Relaxed structures from a DFT study of an ordered monolayer of the alkyne C20H38 (R-C≡CH → RCC* + ½ H2, R = octadecyl) on bare W(110)

They can include metastable forms, forms that only their symmetry keeps from distorting, and reference structures, such as a clean host or a free molecule. Many lattices were held, and may come from another functional. Learned potentials proposed many of the starting structures, and made any amorphous part.

A slab (20 C, 37 H and 12 W atoms), relaxed in rev-vdW-DF2 with the first 6 atoms held:
69
Lattice="0.9126 5.1624 0 -3.6504 2.5812 0 0 0 54" pbc="T T F"
W -1.825 1.291 1
W -2.738 3.872 1
W 0 3.872 1
W 0 0 3.235
W -0.913 2.581 3.235
W -1.825 5.162 3.235
W -1.825 1.296 5.479
W -2.737 3.869 5.5
W -0.005 3.866 5.48
W -1.824 5.162 7.681
W 0.911 5.158 7.686
W -0.935 2.595 7.793
C -3.277 4.256 9.003
C -2.167 3.457 9.368
C -1.847 3.28 10.85
H -0.507 4.974 10.908
H -1.08 2.501 10.98
H -2.763 2.931 11.367
H -2.167 5.359 11.379
C -1.374 4.592 11.485
H -0.179 3.682 13.044
C -0.992 4.43 12.957
H -0.614 1.005 13.061
H -1.849 4.005 13.516
H -1.372 6.48 13.541
C -0.555 5.736 13.621
C -0.163 5.563 15.089
H 0.204 2.144 15.206
H 0.658 4.823 15.164
H -1.014 5.124 15.646
H -1.467 2.444 15.691
C -0.646 1.703 15.764
C -0.252 1.526 17.231
H -3.082 3.366 17.304
H -2.626 5.853 17.345
H -1.102 1.085 17.789
H -0.645 3.567 17.84
C 0.178 2.828 17.907
H -2.247 4.489 19.438
C -3.069 5.229 19.371
H -1.792 6.975 19.481
H -0.265 2.206 19.934
H 0.191 4.688 19.984
C -2.635 6.53 20.047
C -2.225 6.352 21.509
H -1.858 2.933 21.622
H -1.4 5.614 21.573
H -3.528 3.232 22.113
H 0.583 3.326 22.075
C -2.706 2.492 22.184
C -2.307 2.315 23.649
H -1.485 1.576 23.719
H -1.037 4.066 23.764
H -2.242 7.034 24.209
C -1.879 3.616 24.328
H -2.705 4.352 24.266
C -1.471 3.433 25.79
H -0.643 2.699 25.85
H -0.2 5.182 25.911
H -2.312 2.982 26.351
H -1.868 5.47 26.408
C -1.044 4.733 26.472
C -0.638 4.551 27.935
H 0.188 3.817 27.993
H -0.282 1.16 28.07
H -1.479 4.102 28.495
H -1.952 1.426 28.609
C -0.214 5.858 28.605
H 0.097 5.698 29.65

A slab (20 C, 37 H and 12 W atoms), relaxed in rev-vdW-DF2 with the first 6 atoms held:
69
Lattice="0.9126 5.1624 0 -3.6504 2.5812 0 0 0 54" pbc="T T F"
W -1.825 1.291 1
W -2.738 3.872 1
W 0 3.872 1
W 0 0 3.235
W -0.913 2.581 3.235
W -1.825 5.162 3.235
W -2.733 3.877 5.477
W -0.002 3.873 5.499
W -0.914 6.447 5.48
W -0.915 2.576 7.682
W 0.911 5.162 7.683
W -1.806 5.145 7.792
C 0.539 3.484 9.007
C -0.563 4.295 9.367
C -0.827 4.579 10.842
H -2.947 4.143 10.866
H -0.964 5.67 10.962
H -1.925 2.768 11.322
C -2.043 3.865 11.438
H 0.076 4.3 11.42
C -2.214 4.233 12.913
H -0.712 1.406 13.009
H -2.238 5.339 13
H -3.454 2.559 13.519
H -1.319 3.909 13.48
C 0.183 1.084 13.577
C 0.043 1.52 15.035
H 0.062 2.627 15.086
H -1.199 6.509 15.137
H -2.722 3.761 15.608
C -1.228 1.009 15.713
H -0.336 5.064 15.671
C -1.364 1.466 17.165
H -1.343 2.574 17.203
H -2.606 6.464 17.267
H -0.481 1.131 17.742
H -1.748 5.019 17.809
C -1.724 6.127 17.845
H -2.754 2.535 19.329
C -1.861 6.59 19.295
H -0.366 3.836 19.402
H -3.15 4.979 19.949
H -0.976 6.259 19.872
C 0.52 3.505 19.979
C 0.386 3.975 21.427
H -1.769 3.798 21.544
H 0.405 5.083 21.457
H -2.377 6.228 22.003
H -0.897 2.364 22.095
C -0.88 3.472 22.119
C -1.008 3.948 23.566
H -0.992 5.056 23.59
H -3.163 3.766 23.693
H -0.118 3.624 24.139
H -2.284 2.337 24.246
C -2.271 3.445 24.266
C -2.393 3.928 25.711
H -2.386 5.036 25.728
H -0.895 1.146 25.847
H -1.497 3.614 26.279
C 0.002 0.838 26.419
H -2.74 7.473 26.408
C -0.126 1.329 27.862
H -0.135 2.436 27.868
H -1.377 6.254 28.02
H -2.874 3.614 28.43
H -0.45 4.858 28.61
C -0.463 5.96 28.563
H -1.46 1.176 29.593

A slab (20 C, 37 H and 12 W atoms), relaxed in rev-vdW-DF2 with the first 6 atoms held:
69
Lattice="0.9126 5.1624 0 -3.6504 2.5812 0 0 0 54" pbc="T T F"
W -1.825 1.291 1
W -2.738 3.872 1
W 0 3.872 1
W 0 0 3.235
W -0.913 2.581 3.235
W -1.825 5.162 3.235
W -1.824 1.29 5.5
W -2.742 3.869 5.483
W 0.002 3.88 5.477
W -0.914 2.583 7.678
W -1.827 5.159 7.69
W 0.889 5.172 7.793
C -2.365 1.675 9.014
C -1.221 0.927 9.37
C -0.771 0.789 10.822
H -3.337 3.193 10.813
H -1.032 2.922 11.122
H -0.312 5.032 11.24
C -1.072 1.993 11.726
H -2.1 1.928 12.128
H -2.705 4.838 12.43
C -0.06 2.096 12.869
H -0.485 4.168 13.346
H -0.001 1.126 13.402
C -0.355 3.206 13.878
H -1.324 3.005 14.375
H -1.945 6.149 14.429
C -2.909 5.936 14.933
H -2.766 4.968 15.452
H 0.312 5.415 15.458
C 0.461 4.444 15.97
H -2.031 2.209 16.505
H -0.498 4.226 16.48
C -2.081 7.165 17.015
H 0.25 1.484 17.541
H -1.941 6.194 17.53
C -3.261 3.092 18.053
H -1.188 3.424 18.589
H 0.341 5.465 18.563
C -2.152 3.222 19.098
H -2.019 2.25 19.612
H -2.548 5.286 19.627
C -2.414 4.312 20.138
H -3.376 4.108 20.648
H -0.34 4.638 20.675
C -1.304 4.435 21.183
H -1.173 3.461 21.693
H -1.696 6.498 21.719
C -1.565 5.522 22.227
H -2.528 5.318 22.734
H -0.404 0.678 22.768
C -0.457 5.639 23.274
H -1.76 2.539 23.815
H -0.329 4.663 23.782
C -1.629 1.561 24.32
H -1.679 6.519 24.828
H -3.209 4.476 24.856
C -0.518 1.675 25.365
H -0.376 0.693 25.857
H -0.943 3.721 25.937
C -0.78 2.741 26.429
H -2.357 5.683 26.921
H -1.727 2.51 26.956
C 0.35 2.871 27.451
H -3.138 4.473 27.939
H -0.065 4.929 28.057
C 0.085 3.936 28.515
H -0.823 3.7 29.095
H -2.725 6.598 29.224

A slab (40 C, 74 H and 28 W atoms), relaxed in rev-vdW-DF2 with the first 14 atoms held:
142
Lattice="0 7.7436 0 -6.3882 2.5812 0 0 0 54" pbc="T T F"
W -1.825 1.291 1
W -5.476 3.872 1
W -2.738 3.872 1
W 0 3.872 1
W -3.65 6.453 1
W -0.913 6.453 1
W -4.563 9.034 1
W 0 0 3.235
W -3.65 2.581 3.235
W -0.913 2.581 3.235
W -4.563 5.162 3.235
W -1.825 5.162 3.235
W -5.476 7.744 3.235
W -2.738 7.744 3.235
W -1.812 1.304 5.463
W -5.482 3.862 5.488
W -2.749 3.876 5.523
W -6.368 6.441 5.51
W -0.925 6.432 5.468
W -3.655 6.462 5.48
W -4.558 9.04 5.502
W -2.745 7.749 7.633
W -3.642 2.574 7.729
W -0.967 2.594 7.72
W -1.795 5.186 7.705
W -5.521 7.751 7.731
W -6.353 10.31 7.677
W -4.517 5.135 7.82
C -6.134 4.252 9.019
C -4.201 6.952 9.023
C -5.014 3.437 9.34
C -3.038 6.188 9.292
H -0.67 5.04 10.204
H -2.876 2.074 10.585
C -2.496 6.084 10.715
C -4.725 3.201 10.827
H -1.922 3.993 10.87
H -2.032 7.068 10.921
C -1.466 4.992 10.98
H -4.276 8.828 11.012
C -3.789 2.056 11.219
H -4.325 4.151 11.229
H -5.702 3.059 11.332
H -3.341 5.996 11.426
H -5.405 6.606 11.892
C -0.815 5.131 12.352
H -0.304 6.113 12.415
H -1.547 1.046 12.471
H -0.315 3.035 12.568
C -3.387 2.156 12.697
C -6.203 6.6 12.662
H -2.928 3.147 12.88
H -1.598 5.148 13.137
H -2.904 7.818 13.056
C -2.42 1.064 13.156
H -4.299 2.13 13.328
H -3.796 5.584 13.713
C -5.597 6.739 14.056
H -5.075 7.713 14.135
H -0.088 0.125 14.312
H -5.148 4.64 14.348
C -4.634 5.617 14.437
C -1.923 1.237 14.593
H -1.442 2.229 14.701
H -0.027 4.198 14.803
H -1.428 6.899 14.925
C -0.94 7.888 15.021
H -2.789 1.246 15.284
H -2.263 4.633 15.539
C -4.075 5.775 15.85
H -3.568 6.755 15.937
H -4.972 9.5 16.125
H -3.614 3.683 16.164
C -3.109 4.664 16.255
C -0.402 0.304 16.444
H -6.293 3.87 16.544
H -4.915 5.809 16.572
H -6.315 8.537 16.744
C -5.814 9.52 16.845
H -1.25 8.066 17.158
H -0.742 3.702 17.364
C -2.565 4.826 17.673
H -2.067 5.811 17.767
H -3.453 8.524 17.936
H -2.089 2.737 17.976
C -1.591 3.721 18.077
C -5.264 9.665 18.264
H -4.758 2.901 18.367
H -3.41 4.85 18.389
H -4.801 7.569 18.558
C -4.294 8.548 18.657
H -6.107 9.687 18.983
H -5.616 5.334 19.184
C -1.052 3.874 19.498
H -0.557 4.859 19.601
H -0.573 1.784 19.793
H -1.927 7.556 19.751
C -0.076 2.768 19.898
C -3.741 8.692 20.076
H -3.236 1.929 20.177
H -1.899 3.89 20.212
H -3.275 6.596 20.365
C -2.772 7.577 20.468
H -4.584 8.714 20.796
H -4.099 4.375 21.013
C -5.925 5.498 21.319
H -5.427 6.481 21.423
H -5.451 3.405 21.606
H -0.406 6.586 21.58
C -4.953 4.388 21.72
C -2.226 7.718 21.89
H -1.722 0.955 21.995
H -0.385 2.935 22.032
H -1.761 5.622 22.173
C -1.259 6.603 22.288
H -3.074 7.739 22.605
H -2.601 3.405 22.863
C -4.429 4.531 23.148
H -3.929 5.513 23.259
H -3.963 2.437 23.438
H -5.295 8.185 23.455
C -3.464 3.419 23.559
C -0.734 6.739 23.717
H -0.221 7.714 23.83
H -5.284 4.55 23.852
H -0.286 4.637 23.987
C -6.173 8.196 24.132
H -1.592 6.767 24.417
H -1.123 2.397 24.717
C -2.952 3.555 24.993
H -2.448 4.533 25.11
H -2.495 1.446 25.324
H -3.871 7.137 25.345
C -1.997 2.428 25.389
C -5.697 8.313 25.58
H -3.814 3.575 25.687
H -5.19 9.287 25.717
H -5.266 6.2 25.923
C -4.761 7.178 25.997
H -0.19 5.751 26.249
H -1.624 2.549 26.419
H -4.411 7.299 27.034

A slab (40 C, 74 H and 28 W atoms), relaxed in rev-vdW-DF2 with the first 14 atoms held:
142
Lattice="0 7.7436 0 -6.3882 2.5812 0 0 0 54" pbc="T T F"
W -1.825 1.291 1
W -5.476 3.872 1
W -2.738 3.872 1
W 0 3.872 1
W -3.65 6.453 1
W -0.913 6.453 1
W -4.563 9.034 1
W 0 0 3.235
W -3.65 2.581 3.235
W -0.913 2.581 3.235
W -4.563 5.162 3.235
W -1.825 5.162 3.235
W -5.476 7.744 3.235
W -2.738 7.744 3.235
W -1.819 1.296 5.486
W -5.492 3.863 5.49
W -2.769 3.869 5.502
W -6.366 6.442 5.508
W -0.924 6.437 5.47
W -3.639 6.454 5.473
W -4.563 9.037 5.505
W -3.659 2.576 7.719
W -0.942 2.62 7.741
W -1.716 5.159 7.674
W -5.454 7.768 7.674
W -2.76 7.778 7.688
W -6.374 10.3 7.706
W -4.497 5.221 7.819
C -6.095 4.298 9.024
C -3.173 6.082 9.077
C -4.951 3.515 9.316
C -1.928 6.569 9.428
H -2.439 2.858 10.39
H -5.753 8.305 10.375
C -4.493 3.441 10.772
C -1.275 6.669 10.786
H -3.47 1.531 10.943
H -0.638 4.589 10.851
H -0.828 7.67 10.914
C -3.259 2.608 11.095
H -4.302 4.492 11.072
C -0.22 5.588 11.078
H -5.34 3.1 11.395
H -2.079 6.585 11.542
H -4.14 7.39 12.1
H -0.775 2.129 12.206
C -2.783 2.86 12.525
C -6.097 8.218 12.52
H -2.503 3.928 12.628
H -5.316 6.196 12.664
H -1.902 0.917 12.828
C -4.964 7.234 12.824
H -5.752 9.243 12.755
C -1.605 1.978 12.925
H -3.622 2.697 13.231
H -0.554 5.44 13.209
H -2.44 6.618 13.902
H -5.505 4.035 14.028
C -1.11 2.226 14.346
C -4.432 7.39 14.253
H -4.108 8.439 14.403
H -0.795 3.283 14.454
H -3.588 5.404 14.479
H -0.276 0.251 14.61
C -3.274 6.457 14.612
C -6.346 3.886 14.736
H -5.262 7.227 14.969
H -1.949 2.085 15.056
H -0.75 5.938 15.713
H -3.848 3.35 15.828
C -2.763 6.663 16.041
C -5.85 4.093 16.164
H -2.465 7.722 16.172
H -1.878 4.699 16.278
H -5.544 5.148 16.3
H -4.99 2.12 16.384
C -1.587 5.759 16.416
C -4.686 3.175 16.531
H -3.594 6.493 16.754
H -0.299 1.344 16.87
H -5.46 7.841 17.527
H -2.179 2.655 17.624
C -1.092 5.966 17.85
C -4.193 3.365 17.964
H -0.807 7.027 17.99
H -0.193 4.009 18.077
H -3.902 4.424 18.115
H -3.303 1.403 18.167
C -6.299 7.651 18.225
C -3.016 2.461 18.324
H -1.927 5.782 18.555
H -5.028 3.177 18.666
H -3.786 7.158 19.341
H -0.505 1.962 19.425
C -5.813 7.848 19.662
C -2.528 2.649 19.759
H -5.535 8.91 19.813
H -2.25 3.709 19.916
H -4.902 5.896 19.878
H -1.618 0.695 19.96
C -4.627 6.957 20.034
C -1.342 1.756 20.121
H -0.261 5.071 20.361
H -3.364 2.448 20.458
H -5.221 3.852 21.241
H -2.118 6.467 21.163
C -4.15 7.148 21.475
C -0.864 1.945 21.559
H -3.877 8.211 21.633
H -0.593 3.008 21.718
H -3.232 5.199 21.691
H -6.332 2.579 21.763
C -6.064 3.641 21.929
C -2.962 6.261 21.851
H -4.99 6.945 22.167
H -1.703 1.739 22.252
H -0.456 5.787 23.002
H -3.558 3.172 23.08
C -2.494 6.453 23.295
C -5.599 3.827 23.373
H -1.566 4.509 23.51
H -5.334 4.89 23.537
H -2.227 7.516 23.453
H -4.666 9.628 23.569
C -1.306 5.572 23.679
C -4.41 2.946 23.752
H -3.338 6.248 23.982
H -0.055 1.035 24.057
H -5.178 7.69 24.839
H -1.902 2.475 24.912
C -0.852 5.758 25.129
C -3.965 3.118 25.205
H -0.609 6.823 25.297
H -3.725 4.183 25.385
H -6.271 6.399 25.387
C -6.037 7.471 25.496
H -2.993 8.922 25.45
C -2.76 2.25 25.567
H -1.697 5.529 25.805
H -4.812 2.879 25.875
H -5.714 7.639 26.535
H -2.437 2.411 26.608

A slab (40 C, 74 H and 28 W atoms), relaxed in rev-vdW-DF2 with the first 14 atoms held:
142
Lattice="4.563 10.3248 0 -3.6504 2.5812 0 0 0 54" pbc="T T F"
W -1.825 1.291 1
W -2.738 3.872 1
W 0 3.872 1
W -0.913 6.453 1
W 1.825 6.453 1
W 0.913 9.034 1
W 3.65 9.034 1
W 0 0 3.235
W -0.913 2.581 3.235
W -1.825 5.162 3.235
W 0.913 5.162 3.235
W 0 7.744 3.235
W 2.738 7.744 3.235
W 1.825 10.325 3.235
W 1.826 6.457 5.449
W -2.735 3.893 5.463
W -0.001 3.875 5.498
W -0.908 6.462 5.518
W 0.913 9.026 5.512
W 3.653 9.036 5.488
W 2.732 11.616 5.468
W -0.937 2.562 7.686
W 0.907 5.195 7.708
W 0.053 7.719 7.662
W 2.74 7.685 7.75
W 1.847 10.274 7.716
W 0.9 12.877 7.695
W -1.878 5.171 7.791
C -0.576 4.262 9.003
C 0.523 11.489 9.09
C 0.525 3.455 9.355
C 0.31 10.207 9.54
H 1.111 7.632 10.483
H -2.773 3.564 10.576
C 0.768 3.123 10.827
H -0.617 7.837 10.845
H -0.754 1.576 10.894
C 0.533 9.673 10.925
H -1.806 5.801 11.044
C 0.397 8.171 11.143
C 0.308 1.707 11.186
H 1.539 9.997 11.263
H 0.227 3.858 11.453
H -0.181 10.199 11.592
H 1.35 5.784 12.301
H 1.824 12.188 12.358
H -0.378 5.924 12.639
C 0.669 7.815 12.607
C 0.488 1.376 12.666
H 3.768 9.954 12.659
C 0.614 6.325 12.926
H 1.666 8.209 12.892
C -3.418 2.484 12.976
H -2.129 4.213 12.975
H -0.179 2.01 13.282
H -0.054 8.352 13.251
H 1.509 3.973 14.12
H 1.889 10.395 14.149
H -0.219 4.154 14.428
C 0.867 6.02 14.402
H 0.166 10.645 14.453
C 1.339 12.465 14.451
C 0.777 4.533 14.733
H 1.865 6.405 14.695
H -2.212 2.465 14.769
C 1.176 10.979 14.763
H 0.139 6.579 15.022
H 4.279 10.47 15.066
H -2.042 4.741 15.917
H 1.984 8.591 15.942
H -0.12 2.368 16.214
C 1.001 4.216 16.21
C 1.391 10.649 16.239
H 0.258 8.806 16.25
C 0.881 2.728 16.528
H 2.002 4.579 16.519
H 2.395 11.003 16.55
C 1.262 9.162 16.557
H 0.275 4.784 16.823
H 0.669 11.222 16.854
H -1.965 2.923 17.71
H 2.088 6.783 17.737
H -0.042 0.56 18.009
C -2.558 4.983 18.005
C 1.485 8.84 18.034
H 0.363 6.991 18.053
C -2.689 3.495 18.322
H -1.557 5.337 18.321
H 2.488 9.201 18.34
C 1.367 7.352 18.355
H 0.367 2.973 18.617
H 0.762 9.408 18.649
H -1.449 7.555 19.539
H 2.669 11.43 19.511
C -2.476 3.17 19.799
C 1.598 7.032 19.831
H 0.944 11.658 19.814
H 0.476 5.183 19.856
H -1.471 3.52 20.11
H 2.602 7.394 20.131
C 1.949 12.009 20.122
C 1.48 5.545 20.156
H 0.454 1.166 20.411
H 0.878 7.602 20.449
H 2.738 9.623 21.327
H -1.354 5.746 21.354
C 1.711 5.231 21.633
H 1.017 9.861 21.647
C 2.166 11.693 21.601
H 0.575 3.392 21.679
H -1.39 1.719 21.905
H -0.933 8.17 21.93
C 2.027 10.21 21.94
C 1.584 3.747 21.97
H 0.996 5.81 22.248
H 1.45 12.278 22.21
H -1.283 3.945 23.194
H 2.802 7.829 23.174
C -1.83 6.025 23.449
C 2.259 9.911 23.42
H 0.651 1.626 23.52
H 1.087 8.095 23.505
H -0.816 6.368 23.734
H 3.274 10.253 23.705
C -1.983 4.548 23.805
C 2.105 8.436 23.783
H 1.558 10.513 24.029
H 1.119 4.042 24.061
H -0.826 8.615 25.04
H -1.259 2.14 25.053
C -1.748 4.253 25.287
C 2.345 8.15 25.266
H -2.971 2.453 25.411
H 1.117 6.355 25.413
H 3.37 8.467 25.535
C -1.942 2.779 25.637
H -0.725 4.571 25.563
C 2.15 6.679 25.627
H -2.433 4.874 25.894
H 1.665 8.777 25.873
H -1.756 2.583 26.704
H 2.345 6.489 26.694

A slab (28 W atoms), relaxed in rev-vdW-DF2 with the first 14 atoms held:
28
Lattice="4.563 10.3248 0 -3.6504 2.5812 0 0 0 54" pbc="T T F"
W -1.825 1.291 1
W -2.738 3.872 1
W 0 3.872 1
W -0.913 6.453 1
W 1.825 6.453 1
W 0.913 9.034 1
W 3.65 9.034 1
W 0 0 3.235
W -0.913 2.581 3.235
W -1.825 5.162 3.235
W 0.913 5.162 3.235
W 0 7.744 3.235
W 2.738 7.744 3.235
W 1.825 10.325 3.235
W -1.825 1.29 5.489
W -2.738 3.872 5.489
W 0 3.872 5.489
W -0.913 6.453 5.489
W 1.825 6.453 5.489
W 0.913 9.034 5.489
W 3.651 9.034 5.489
W 0.001 0.001 7.67
W -0.913 2.582 7.669
W -1.825 5.162 7.67
W 0.912 5.163 7.669
W 0 7.744 7.669
W 2.738 7.744 7.669
W 1.825 10.325 7.669

A slab (20 C, 37 H and 16 W atoms), relaxed in rev-vdW-DF2 with the first 8 atoms held:
73
Lattice="-5.4756 0 0 -0.9126 -5.1624 0 0 0 54" pbc="T T F"
W -5.476 -3.872 1
W -2.738 -3.872 1
W -3.65 -1.291 1
W -0.913 -1.291 1
W -4.563 -2.581 3.235
W -1.825 -2.581 3.235
W -2.738 0 3.235
W 0 0 3.235
W -5.471 -3.871 5.498
W -2.739 -3.874 5.513
W -3.644 -1.279 5.482
W -0.909 -1.301 5.47
W -4.536 -2.596 7.712
W -1.833 -2.536 7.721
W -2.737 -0.019 7.708
W -0.007 -0.003 7.685
C -6.061 -3.474 9.005
C -4.92 -4.264 9.305
H -1.835 -0.462 10.18
C -4.475 -4.45 10.753
H -3.122 -1.41 10.927
H -3.983 -3.502 11.048
C -2.592 -0.441 10.998
H -5.368 -4.545 11.402
H -5.637 -1.522 11.685
H -2.224 -4.519 12.346
C -1.848 -0.326 12.325
H -1.38 -2.426 12.586
C -0.845 -1.457 12.556
H -3.811 -2.478 13.238
H -2.571 -0.29 13.163
C -5.508 -1.277 13.839
H -4.972 -0.307 13.794
C -4.5 -2.394 14.101
H -5.033 -3.365 14.155
H -0.722 -1.196 14.703
H -2.005 -3.418 14.791
H -3.146 -1.224 15.316
C -3.688 -2.189 15.38
H -3.227 -4.273 15.738
C -2.686 -3.309 15.657
H -4.376 -2.088 16.242
H -5.668 -4.336 16.339
H -1.313 -2.127 16.839
C -1.861 -3.087 16.926
C -0.865 -4.211 17.21
H -0.501 -0.007 17.306
H -2.54 -2.966 17.792
H -2.927 -0.076 17.891
H -4.954 -3.024 18.371
C -5.505 -3.98 18.47
C -4.511 -5.105 18.761
H -4.149 -0.899 18.866
H -0.703 -3.849 19.339
H -1.1 -0.973 19.464
H -3.121 -3.912 19.909
C -3.677 -4.864 20.019
C -1.777 -0.827 20.328
H -2.332 -1.78 20.44
H -4.351 -4.719 20.884
H -4.757 -1.852 21.052
H -1.304 -4.787 21.474
C -0.948 -0.576 21.589
C -5.438 -1.698 21.911
H -0.517 -2.65 22.032
H -1.626 -0.425 22.451
H -2.939 -2.739 22.655
H -4.06 -0.486 23.05
C -4.613 -1.436 23.172
C -3.634 -2.565 23.493
H -4.172 -3.51 23.677
H -5.298 -1.281 24.027
H -3.032 -2.343 24.388

A slab (20 C, 37 H and 16 W atoms), relaxed in rev-vdW-DF2 with the first 8 atoms held:
73
Lattice="5.4756 0 0 -1.8252 5.1624 0 0 0 54" pbc="T T F"
W 0.913 1.291 1
W 3.65 1.291 1
W 0 3.872 1
W 2.738 3.872 1
W 0 0 3.235
W 2.738 0 3.235
W -0.913 2.581 3.235
W 1.825 2.581 3.235
W 0.914 1.293 5.511
W 3.655 1.288 5.454
W 0 3.871 5.498
W 2.736 3.868 5.511
W 2.754 0.026 7.707
W 5.462 0.01 7.736
W 1.838 2.573 7.679
W 4.545 2.558 7.718
C -0.565 4.28 9.032
C 0.567 3.468 9.259
H 1.913 2.321 10.502
H 2.434 4.853 10.51
C 1.158 3.127 10.622
H 0.358 2.705 11.261
C 1.826 4.337 11.281
H 1.055 5.063 11.6
H 0.588 0.294 12.047
H 3.392 3.124 12.141
C 2.737 3.965 12.45
C 3.616 5.13 12.904
H 4.803 0.835 13.167
H 2.138 3.589 13.302
H 2.439 1.041 13.654
H -0.347 3.895 13.837
C -0.96 4.784 14.09
C 1.787 0.767 14.506
H 1.177 1.667 14.721
H 3.889 4.484 14.952
H 4.265 1.811 15.27
H 1.419 4.69 15.521
C 2.651 0.442 15.724
C 3.595 1.577 16.12
H 3.004 2.498 16.3
H 1.997 0.192 16.582
H 0.603 2.593 16.889
H 5.009 0.333 17.187
C 4.434 1.266 17.359
C -0.078 2.389 17.738
H -0.65 3.325 17.897
H 3.762 1.053 18.213
H 2.41 3.384 18.511
H 1.309 1.139 18.833
C 0.747 2.082 18.987
C 1.725 3.196 19.36
H 1.165 4.141 19.51
H 0.066 1.891 19.839
H -1.256 4.174 20.143
H 3.096 1.939 20.465
C 2.542 2.888 20.613
C 3.527 3.993 20.989
H 2.974 4.944 21.132
H 1.855 2.704 21.462
H 0.546 4.958 21.8
H -0.593 2.729 22.103
C -1.143 3.68 22.249
C -0.156 4.779 22.638
H 1.122 0.57 22.781
H 3.637 3.499 23.092
H 4.169 0.585 23.473
H 1.18 3.505 23.76
C 0.637 4.459 23.905
C 3.449 0.399 24.287
H 2.923 1.349 24.483
H -0.069 4.283 24.739
H 4.022 0.14 25.191

A slab (20 C, 37 H and 16 W atoms), relaxed in rev-vdW-DF2 with the first 8 atoms held:
73
Lattice="5.4756 0 0 -1.8252 5.1624 0 0 0 54" pbc="T T F"
W 0.913 1.291 1
W 3.65 1.291 1
W 0 3.872 1
W 2.738 3.872 1
W 0 0 3.235
W 2.738 0 3.235
W -0.913 2.581 3.235
W 1.825 2.581 3.235
W 0.911 1.29 5.5
W 3.652 1.294 5.508
W -0.004 3.868 5.508
W 2.734 3.875 5.453
W 1.842 2.603 7.702
W 4.552 2.59 7.69
W 0.928 5.15 7.729
W 3.633 5.136 7.718
C 1.482 0.888 9.01
C 0.359 1.704 9.294
H 3.793 3.278 10.177
C 0.067 2.122 10.733
C 4.141 2.653 11.031
H 0.798 2.923 10.955
H 3.415 1.819 11.095
H 0.314 1.283 11.412
H 2.326 4.613 11.757
H -0.657 4.36 12.15
C 4.113 3.517 12.291
C 2.729 4.066 12.634
H 2.033 3.223 12.813
H -0.97 2.938 13.152
H 2.761 0.927 13.343
H -0.23 0.67 13.681
C 2.727 4.986 13.856
C 3.166 0.366 14.209
H 0.646 4.682 14.372
H 3.138 4.437 14.726
H 1.372 2.375 14.939
H 3.861 2.112 15.286
C 3.163 1.267 15.445
C 1.78 1.813 15.803
H 1.083 0.968 15.968
H 3.568 0.702 16.308
H -0.011 3.823 16.543
H 2.479 3.561 16.872
C 1.784 2.715 17.037
C 0.402 3.259 17.403
H -0.293 2.413 17.569
H 2.195 2.152 17.899
H 0.444 0.11 18.151
H 1.11 5.001 18.475
C 0.412 4.158 18.64
C -0.967 4.706 19.01
H 3.811 3.863 19.178
H 0.823 3.591 19.499
H 4.554 1.557 19.775
H 1.57 1.288 20.077
C 0.875 0.442 20.247
C 4.973 0.988 20.628
H 4.278 0.143 20.797
H -0.531 5.039 21.102
H 3.208 3.005 21.402
H 0.224 2.723 21.698
C -0.476 1.882 21.869
C 3.629 2.437 22.256
H 2.928 1.599 22.435
H -0.058 1.312 22.721
H 1.869 4.481 23.019
H -1.096 4.164 23.317
C 3.665 3.337 23.492
C 2.295 3.907 23.859
H 1.582 3.102 24.102
H 4.07 2.763 24.347
H 2.352 4.58 24.729
